Relaxed structures from a DFT study of the reaction CH3* → CH2* + H* on Al/Ni-terminated NiAl(110) precovered with 8.5 CH3 per nm²

They can include metastable forms and reference structures, such as a clean host or a free molecule. Learned potentials proposed many of the starting structures, and made any amorphous part.

A slab (Al32C8H24Ni32), relaxed in rev-vdW-DF2 with the first 32 atoms held:
96
Lattice="9.9787 0 0 -3.3262 9.408 0 0 0 22.5" pbc="T T F"
Ni 0 0 6
Al 2.495 0 6
Ni 4.989 0 6
Al 7.484 0 6
Al -0.832 2.352 6
Ni 1.663 2.352 6
Al 4.158 2.352 6
Ni 6.652 2.352 6
Ni -1.663 4.704 6
Al 0.832 4.704 6
Ni 3.326 4.704 6
Al 5.821 4.704 6
Al -2.495 7.056 6
Ni 0 7.056 6
Al 2.495 7.056 6
Ni 4.989 7.056 6
Al 0.832 1.176 8.037
Ni 3.326 1.176 8.037
Al 5.821 1.176 8.037
Ni 8.316 1.176 8.037
Ni 0 3.528 8.037
Al 2.495 3.528 8.037
Ni 4.989 3.528 8.037
Al 7.484 3.528 8.037
Al -0.832 5.88 8.037
Ni 1.663 5.88 8.037
Al 4.158 5.88 8.037
Ni 6.653 5.88 8.037
Ni -1.663 8.232 8.037
Al 0.832 8.232 8.037
Ni 3.326 8.232 8.037
Al 5.821 8.232 8.037
Al 2.497 0.004 9.944
Al 2.494 7.07 9.945
Ni -0.001 0.008 10.036
Al 0.829 4.706 10.041
Ni 3.304 4.678 10.039
Ni 4.981 7.043 10.015
Al 7.48 7.031 10.009
Ni 5.031 0.043 10.069
Al 7.484 0.037 10.073
Ni 1.643 2.349 10.064
Al 4.19 2.361 10.072
Al 9.127 2.374 10.108
Al 5.851 4.675 10.073
Ni -0.013 6.995 10.065
Ni -1.66 4.707 10.332
Ni 6.656 2.371 10.385
Ni -1.636 8.306 11.812
Ni 3.207 1.117 11.869
Ni 1.724 6.026 11.885
Ni 3.277 8.153 11.9
Ni 8.314 1.135 12.05
Ni 0.089 3.635 11.985
Al 4.161 5.83 12
Ni 6.65 5.963 11.969
Al 5.794 8.208 12.04
Al 0.767 8.288 11.963
Al 2.516 3.481 12.15
Ni 4.918 3.568 12.078
Al 0.773 1.135 12.185
Al 5.731 1.123 12.413
Al -0.793 5.974 12.392
Al 7.484 3.564 12.485
C 3.022 6.751 13.591
C 6.322 7.185 13.8
C 9.481 0.999 13.9
C 1.347 3.642 13.854
H 0.237 3.73 13.914
H 6.517 6.093 13.931
H 3.179 7.807 13.901
H 8.361 0.93 13.969
H 2.025 6.473 13.978
C 4.6 3.867 14.058
H 3.736 6.175 14.206
H 7.185 7.678 14.262
H 9.846 0.109 14.425
C 5.389 0.63 14.382
H 1.618 2.744 14.431
H 1.71 4.526 14.391
H 5.013 4.809 14.445
C -0.574 6.418 14.381
H 5.429 7.395 14.41
H -0.251 1.877 14.501
H 5.207 3.073 14.496
C 7.641 3.593 14.516
H 3.596 3.763 14.483
H -0.468 7.504 14.54
H 1.697 9.007 14.508
H 4.609 1.277 14.81
H 0.305 5.932 14.829
H 7.238 2.662 14.939
H 8.668 3.7 14.886
H 6.297 0.728 15.002
H 7.064 4.42 14.952
H -1.444 6.087 14.963
